Relaxed structures from a DFT study of the etch step (*Si)SiHF2 + HF(g) + H2O(g) → *SiH + H2O(g) + SiHF3(g) (HF breaking the last Si-Si back bond, with H2O as the proton's relay) on Si(111), with one H on each top Si atom

They can include metastable forms and reference structures, such as a clean host or a free molecule. Learned potentials proposed many of the starting structures, and made any amorphous part.

A slab (F3H21OSi55), relaxed in r2SCAN+rVV10 with the first 27 atoms held:
80
Lattice="11.531 0 0 -5.7655 9.9861 0 0 0 27.5" pbc="T T F"
H 1.922 1.11 6
H 5.765 1.11 6
H 9.609 1.11 6
H 0 4.438 6
H 3.844 4.438 6
H 7.687 4.438 6
H -1.922 7.767 6
H 1.922 7.767 6
H 5.766 7.767 6
Si 1.922 1.11 7.496
Si 5.765 1.11 7.496
Si 9.609 1.11 7.496
Si 0 4.438 7.496
Si 3.844 4.438 7.496
Si 7.687 4.438 7.496
Si -1.922 7.767 7.496
Si 1.922 7.767 7.496
Si 5.766 7.767 7.496
Si 0 0 8.28
Si 3.844 0 8.28
Si 7.687 0 8.28
Si -1.922 3.329 8.28
Si 1.922 3.329 8.28
Si 5.766 3.329 8.28
Si -3.844 6.657 8.28
Si 0 6.657 8.28
Si 3.844 6.657 8.28
Si 3.843 0.005 10.631
Si 7.69 0.003 10.63
Si 1.924 3.328 10.632
Si 5.766 3.328 10.637
Si 9.606 3.324 10.627
Si 0.007 6.659 10.618
Si 3.845 6.654 10.634
Si 7.679 6.657 10.63
Si 5.765 9.985 10.627
Si 0.001 2.217 11.41
Si 3.846 2.223 11.436
Si 7.687 2.218 11.433
Si 1.921 5.547 11.417
Si 5.762 5.543 11.442
Si -1.918 5.552 11.377
Si -3.843 8.877 11.414
Si 0.001 8.875 11.4
Si 3.846 8.874 11.416
Si -1.913 5.554 13.708
Si 0.003 8.875 13.742
Si -0.003 2.216 13.758
Si 3.849 2.215 13.798
Si 7.685 2.213 13.793
Si 1.92 5.545 13.769
Si 5.768 5.544 13.809
Si -3.841 8.876 13.765
Si 3.843 8.874 13.766
Si 1.916 1.108 14.533
Si 5.767 1.087 14.549
Si 9.615 1.103 14.534
Si -0.015 4.437 14.508
Si 7.724 4.447 14.51
Si -1.914 7.759 14.504
Si 1.918 7.768 14.524
Si 5.768 7.774 14.538
Si 3.835 4.438 14.575
H 5.76 0.993 16.034
H 1.899 1.105 16.029
H 9.631 1.099 16.029
H -0.078 4.431 15.999
H 7.863 4.517 15.993
H -1.911 7.733 16.002
H 1.912 7.794 16.017
H 5.776 7.797 16.035
Si 3.535 4.554 16.909
F 5.907 3.284 17.011
F 2.123 5.274 17.145
H 6.419 3.864 17.599
F 4.554 5.596 17.593
H 3.462 3.324 17.715
H 7.874 5.268 18.225
H 6.39 5.62 18.438
O 7.039 4.913 18.546

A slab (F3H21OSi55), relaxed in r2SCAN+rVV10 with the first 27 atoms held:
80
Lattice="11.531 0 0 -5.7655 9.9861 0 0 0 27.5" pbc="T T F"
H 1.922 1.11 6
H 5.765 1.11 6
H 9.609 1.11 6
H 0 4.438 6
H 3.844 4.438 6
H 7.687 4.438 6
H -1.922 7.767 6
H 1.922 7.767 6
H 5.766 7.767 6
Si 1.922 1.11 7.496
Si 5.765 1.11 7.496
Si 9.609 1.11 7.496
Si 0 4.438 7.496
Si 3.844 4.438 7.496
Si 7.687 4.438 7.496
Si -1.922 7.767 7.496
Si 1.922 7.767 7.496
Si 5.766 7.767 7.496
Si 0 0 8.28
Si 3.844 0 8.28
Si 7.687 0 8.28
Si -1.922 3.329 8.28
Si 1.922 3.329 8.28
Si 5.766 3.329 8.28
Si -3.844 6.657 8.28
Si 0 6.657 8.28
Si 3.844 6.657 8.28
Si 0.002 0.001 10.627
Si 3.841 0.009 10.631
Si 7.691 0.005 10.628
Si 1.927 3.325 10.632
Si 5.766 3.33 10.639
Si 9.607 3.325 10.63
Si -0.003 6.652 10.615
Si 3.849 6.656 10.631
Si 7.681 6.655 10.632
Si 0.003 2.218 11.414
Si 3.848 2.224 11.449
Si 7.687 2.221 11.436
Si -1.922 5.547 11.402
Si 1.92 5.549 11.398
Si 5.764 5.545 11.444
Si -3.842 8.876 11.414
Si 0 8.87 11.377
Si 3.847 8.877 11.41
Si -1.925 5.545 13.745
Si 1.926 5.547 13.741
Si -0.001 8.864 13.71
Si 0.004 2.219 13.765
Si 3.85 2.217 13.819
Si 7.692 2.225 13.796
Si 5.772 5.548 13.809
Si -3.841 8.874 13.764
Si 3.85 8.88 13.759
Si 1.918 1.102 14.542
Si 5.78 1.071 14.517
Si 9.618 1.108 14.534
Si 0 4.443 14.511
Si -1.911 7.763 14.505
Si 1.919 7.773 14.495
Si 5.768 7.776 14.542
Si 7.705 4.446 14.562
Si 3.835 4.45 14.57
H 5.805 0.893 15.996
H 1.898 1.084 16.039
H 9.639 1.096 16.029
H -0.008 4.439 16.007
H 7.789 4.496 16.047
H -1.888 7.773 16.003
H 1.899 7.804 15.99
H 5.766 7.804 16.036
F 5.792 3.228 16.905
Si 3.423 4.768 16.861
H 2.184 5.554 17.062
H 5.528 2.523 17.514
F 4.555 5.567 17.634
F 3.129 3.403 17.658
H 4.895 0.591 18.104
O 4.905 1.476 18.481
H 3.989 1.781 18.464

A slab (F3H21OSi55), relaxed in r2SCAN+rVV10 with the first 27 atoms held:
80
Lattice="11.531 0 0 -5.7655 9.9861 0 0 0 27.5" pbc="T T F"
H 1.922 1.11 6
H 5.765 1.11 6
H 9.609 1.11 6
H 0 4.438 6
H 3.844 4.438 6
H 7.687 4.438 6
H -1.922 7.767 6
H 1.922 7.767 6
H 5.766 7.767 6
Si 1.922 1.11 7.496
Si 5.765 1.11 7.496
Si 9.609 1.11 7.496
Si 0 4.438 7.496
Si 3.844 4.438 7.496
Si 7.687 4.438 7.496
Si -1.922 7.767 7.496
Si 1.922 7.767 7.496
Si 5.766 7.767 7.496
Si 0 0 8.28
Si 3.844 0 8.28
Si 7.687 0 8.28
Si -1.922 3.329 8.28
Si 1.922 3.329 8.28
Si 5.766 3.329 8.28
Si -3.844 6.657 8.28
Si 0 6.657 8.28
Si 3.844 6.657 8.28
Si 7.689 0 10.636
Si 1.92 3.328 10.62
Si 5.771 3.328 10.631
Si 9.605 3.327 10.631
Si -3.842 6.659 10.628
Si -0.002 6.662 10.628
Si 3.844 6.664 10.631
Si -1.918 9.981 10.629
Si 5.761 9.982 10.631
Si 0.001 2.218 11.403
Si 3.843 2.218 11.395
Si 7.688 2.216 11.437
Si -1.921 5.547 11.414
Si 1.921 5.546 11.397
Si 5.767 5.55 11.411
Si -3.843 8.877 11.415
Si 0.004 8.877 11.432
Si 3.842 8.878 11.44
Si -0.003 2.217 13.747
Si 3.844 2.206 13.738
Si 1.911 5.556 13.74
Si 7.691 2.214 13.799
Si -1.919 5.551 13.764
Si 5.778 5.559 13.762
Si -3.842 8.874 13.765
Si 0.007 8.871 13.79
Si 3.839 8.877 13.802
Si 1.919 1.112 14.514
Si 5.754 1.11 14.537
Si 0.003 4.432 14.515
Si 3.841 4.436 14.474
Si 7.693 4.442 14.533
Si -1.921 7.767 14.535
Si 5.77 7.772 14.544
Si 9.626 1.115 14.554
Si 1.923 7.751 14.56
H 1.928 1.124 16.011
H 5.659 1.145 16.025
H 9.705 1.164 16.04
H 0.011 4.432 16.011
H 7.694 4.476 16.028
H 1.91 7.646 16.043
H -1.933 7.758 16.031
H 5.797 7.76 16.037
Si 3.816 4.436 16.802
F 1.922 9.877 17.078
H 7.627 0.787 17.412
F 5.119 3.669 17.368
F 3.943 5.916 17.372
H 2.661 3.8 17.471
H 6.739 2.736 17.676
O 7.538 2.268 17.956
H 7.535 2.308 18.917

A slab (F3H21OSi55), relaxed in r2SCAN+rVV10 with the first 27 atoms held:
80
Lattice="11.531 0 0 -5.7655 9.9861 0 0 0 27.5" pbc="T T F"
H 1.922 1.11 6
H 5.765 1.11 6
H 9.609 1.11 6
H 0 4.438 6
H 3.844 4.438 6
H 7.687 4.438 6
H -1.922 7.767 6
H 1.922 7.767 6
H 5.766 7.767 6
Si 1.922 1.11 7.496
Si 5.765 1.11 7.496
Si 9.609 1.11 7.496
Si 0 4.438 7.496
Si 3.844 4.438 7.496
Si 7.687 4.438 7.496
Si -1.922 7.767 7.496
Si 1.922 7.767 7.496
Si 5.766 7.767 7.496
Si 0 0 8.28
Si 3.844 0 8.28
Si 7.687 0 8.28
Si -1.922 3.329 8.28
Si 1.922 3.329 8.28
Si 5.766 3.329 8.28
Si -3.844 6.657 8.28
Si 0 6.657 8.28
Si 3.844 6.657 8.28
Si 0 0 10.637
Si -1.917 3.327 10.631
Si 1.916 3.325 10.631
Si 5.767 3.328 10.619
Si -3.84 6.663 10.63
Si -0.003 6.658 10.627
Si 3.844 6.662 10.631
Si -1.926 9.983 10.628
Si 1.926 9.984 10.631
Si 0 2.216 11.44
Si 3.847 2.219 11.397
Si 7.687 2.22 11.403
Si -1.921 5.547 11.415
Si 1.92 5.548 11.408
Si 5.769 5.545 11.398
Si -3.845 8.878 11.434
Si 0 8.877 11.409
Si 3.847 8.877 11.438
Si 3.842 2.207 13.74
Si 7.687 2.22 13.746
Si 5.779 5.549 13.741
Si 0.004 2.211 13.803
Si -1.923 5.548 13.766
Si 1.911 5.547 13.759
Si -3.842 8.881 13.794
Si -0.008 8.88 13.757
Si 3.853 8.877 13.802
Si 5.769 1.114 14.517
Si 9.593 1.119 14.547
Si -0.006 4.437 14.539
Si 3.849 4.436 14.483
Si 7.689 4.432 14.523
Si 5.776 7.748 14.545
Si -1.919 7.764 14.537
Si 1.912 7.768 14.517
Si 1.939 1.115 14.558
H 5.767 1.112 16.012
H 2.04 1.168 16.041
H 9.499 1.169 16.035
H 7.684 4.434 16.017
H 0.002 4.463 16.034
H 5.8 7.639 16.03
H -1.899 7.759 16.031
H 1.868 7.752 16.016
Si 3.837 4.425 16.813
F 0.094 0.048 17.004
F 5.174 3.767 17.372
F 3.852 5.94 17.359
H 3.047 9.029 17.432
H 5.105 9.56 17.364
H 2.697 3.765 17.483
H 3.921 7.822 17.771
O 3.853 8.778 17.894

A slab (F3H21OSi55), relaxed in r2SCAN+rVV10 with the first 27 atoms held:
80
Lattice="11.531 0 0 -5.7655 9.9861 0 0 0 27.5" pbc="T T F"
H 1.922 1.11 6
H 5.765 1.11 6
H 9.609 1.11 6
H 0 4.438 6
H 3.844 4.438 6
H 7.687 4.438 6
H -1.922 7.767 6
H 1.922 7.767 6
H 5.766 7.767 6
Si 1.922 1.11 7.496
Si 5.765 1.11 7.496
Si 9.609 1.11 7.496
Si 0 4.438 7.496
Si 3.844 4.438 7.496
Si 7.687 4.438 7.496
Si -1.922 7.767 7.496
Si 1.922 7.767 7.496
Si 5.766 7.767 7.496
Si 0 0 8.28
Si 3.844 0 8.28
Si 7.687 0 8.28
Si -1.922 3.329 8.28
Si 1.922 3.329 8.28
Si 5.766 3.329 8.28
Si -3.844 6.657 8.28
Si 0 6.657 8.28
Si 3.844 6.657 8.28
Si 3.847 0.01 10.628
Si 1.928 3.328 10.635
Si 5.761 3.327 10.635
Si 9.607 3.33 10.625
Si 0.001 6.656 10.629
Si 3.843 6.658 10.632
Si 7.688 6.653 10.625
Si 1.925 9.985 10.629
Si 5.762 9.984 10.627
Si -0.001 2.22 11.401
Si 7.688 2.219 11.412
Si -1.921 5.547 11.415
Si 1.923 5.547 11.424
Si 5.765 5.548 11.42
Si -3.838 8.875 11.388
Si -0.001 8.877 11.404
Si 3.844 8.875 11.426
Si 3.845 2.221 11.453
Si -0.004 2.218 13.746
Si -3.839 8.865 13.725
Si 0.002 8.874 13.748
Si 3.849 2.203 13.824
Si 7.686 2.216 13.761
Si -1.922 5.548 13.767
Si 1.926 5.55 13.78
Si 5.764 5.549 13.774
Si 3.845 8.871 13.783
Si 1.9 1.085 14.505
Si 5.786 1.091 14.548
Si 9.611 1.112 14.522
Si 0 4.431 14.525
Si 7.689 4.433 14.528
Si -1.92 7.772 14.516
Si 1.912 7.772 14.538
Si 5.783 7.774 14.525
Si 3.846 4.431 14.563
H 1.811 1.016 15.993
H 5.849 1.059 16.036
H 9.625 1.129 16.02
H -0.013 4.413 16.022
H 7.691 4.429 16.024
H -1.933 7.785 16.012
H 1.863 7.797 16.029
H 5.856 7.817 16.014
Si 3.873 4.808 16.876
F 3.929 6.404 17.007
F 3.819 2.071 17.244
F 2.464 4.46 17.57
H 4.977 4.311 17.713
H 3.004 1.957 17.754
H 0.975 1.467 18.122
H 1.423 2.917 18.377
O 1.663 1.995 18.539

A slab (F3H21OSi55), relaxed in r2SCAN+rVV10 with the first 27 atoms held:
80
Lattice="11.531 0 0 -5.7655 9.9861 0 0 0 27.5" pbc="T T F"
H 1.922 1.11 6
H 5.765 1.11 6
H 9.609 1.11 6
H 0 4.438 6
H 3.844 4.438 6
H 7.687 4.438 6
H -1.922 7.767 6
H 1.922 7.767 6
H 5.766 7.767 6
Si 1.922 1.11 7.496
Si 5.765 1.11 7.496
Si 9.609 1.11 7.496
Si 0 4.438 7.496
Si 3.844 4.438 7.496
Si 7.687 4.438 7.496
Si -1.922 7.767 7.496
Si 1.922 7.767 7.496
Si 5.766 7.767 7.496
Si 0 0 8.28
Si 3.844 0 8.28
Si 7.687 0 8.28
Si -1.922 3.329 8.28
Si 1.922 3.329 8.28
Si 5.766 3.329 8.28
Si -3.844 6.657 8.28
Si 0 6.657 8.28
Si 3.844 6.657 8.28
Si 0 0 10.629
Si 3.842 0 10.627
Si 7.688 0.006 10.632
Si 1.922 3.327 10.628
Si 5.772 3.325 10.633
Si 9.605 3.325 10.633
Si -3.841 6.658 10.627
Si -0.002 6.655 10.626
Si 3.844 6.657 10.629
Si 0.001 2.22 11.415
Si 3.845 2.219 11.413
Si 7.689 2.218 11.448
Si -1.921 5.545 11.414
Si 1.921 5.547 11.411
Si 5.769 5.548 11.409
Si -3.843 8.876 11.414
Si 0 8.875 11.404
Si 3.843 8.875 11.415
Si -0.01 8.877 13.749
Si 0.005 2.219 13.764
Si 3.845 2.209 13.763
Si 7.689 2.219 13.815
Si -1.923 5.545 13.762
Si 1.916 5.539 13.763
Si 5.78 5.549 13.757
Si -3.841 8.877 13.764
Si 3.85 8.879 13.767
Si 1.922 1.108 14.533
Si 5.758 1.098 14.54
Si 9.626 1.107 14.541
Si -0.005 4.435 14.537
Si 3.854 4.437 14.509
Si -1.921 7.762 14.524
Si 1.917 7.766 14.498
Si 5.77 7.765 14.529
Si 7.693 4.447 14.553
H 1.924 1.102 16.027
H 5.7 1.055 16.031
H 9.684 1.082 16.031
H -0.005 4.441 16.03
H 7.691 4.504 16.042
H 1.891 7.746 16
H -1.911 7.768 16.019
H 5.773 7.766 16.024
Si 3.859 4.487 16.844
F 3.714 6.006 17.32
H 1.901 9.124 17.264
F 7.63 2.248 17.364
F 2.568 3.73 17.391
H 5.041 3.917 17.524
H 7.718 1.327 17.595
O 2.116 9.75 17.967
H 3.002 9.505 18.254

A slab (F3H21OSi55), relaxed in r2SCAN+rVV10 with the first 27 atoms held:
80
Lattice="11.531 0 0 -5.7655 9.9861 0 0 0 27.5" pbc="T T F"
H 1.922 1.11 6
H 5.765 1.11 6
H 9.609 1.11 6
H 0 4.438 6
H 3.844 4.438 6
H 7.687 4.438 6
H -1.922 7.767 6
H 1.922 7.767 6
H 5.766 7.767 6
Si 1.922 1.11 7.496
Si 5.765 1.11 7.496
Si 9.609 1.11 7.496
Si 0 4.438 7.496
Si 3.844 4.438 7.496
Si 7.687 4.438 7.496
Si -1.922 7.767 7.496
Si 1.922 7.767 7.496
Si 5.766 7.767 7.496
Si 0 0 8.28
Si 3.844 0 8.28
Si 7.687 0 8.28
Si -1.922 3.329 8.28
Si 1.922 3.329 8.28
Si 5.766 3.329 8.28
Si -3.844 6.657 8.28
Si 0 6.657 8.28
Si 3.844 6.657 8.28
Si 0.001 0.005 10.631
Si 7.687 0.004 10.631
Si -1.92 3.328 10.636
Si 1.917 3.325 10.631
Si 5.769 3.324 10.631
Si -3.837 6.657 10.629
Si -0.005 6.657 10.628
Si 3.843 6.659 10.62
Si -1.922 9.983 10.628
Si -0.002 2.22 11.441
Si 3.843 2.216 11.411
Si 7.691 2.22 11.436
Si -1.92 5.544 11.431
Si 1.923 5.549 11.398
Si 5.766 5.549 11.394
Si -3.844 8.876 11.415
Si 0.001 8.876 11.415
Si 3.845 8.875 11.402
Si 1.908 5.553 13.741
Si 5.776 5.555 13.737
Si 3.844 8.879 13.746
Si -0.003 2.222 13.802
Si 3.84 2.204 13.763
Si 7.695 2.219 13.798
Si -1.914 5.545 13.789
Si -3.84 8.876 13.765
Si -0.001 8.873 13.766
Si 1.92 1.103 14.544
Si 5.766 1.104 14.532
Si 3.845 4.443 14.475
Si 7.681 4.449 14.536
Si -1.922 7.767 14.536
Si 1.929 7.767 14.516
Si 5.762 7.768 14.513
Si 9.613 1.091 14.554
Si 0.013 4.445 14.56
H 9.609 0.994 16.04
H 1.943 1.085 16.037
H 5.741 1.088 16.028
H 0.095 4.507 16.044
H 7.603 4.514 16.024
H -1.921 7.781 16.031
H 1.936 7.759 16.012
H 5.755 7.755 16.01
Si 3.842 4.452 16.802
F -1.84 3.371 17.066
H 8.894 2.967 17.414
F 2.622 3.606 17.373
F 5.156 3.694 17.354
H 3.828 5.765 17.483
H 6.777 2.704 17.637
O 7.582 2.32 18.01
H 7.523 2.49 18.954
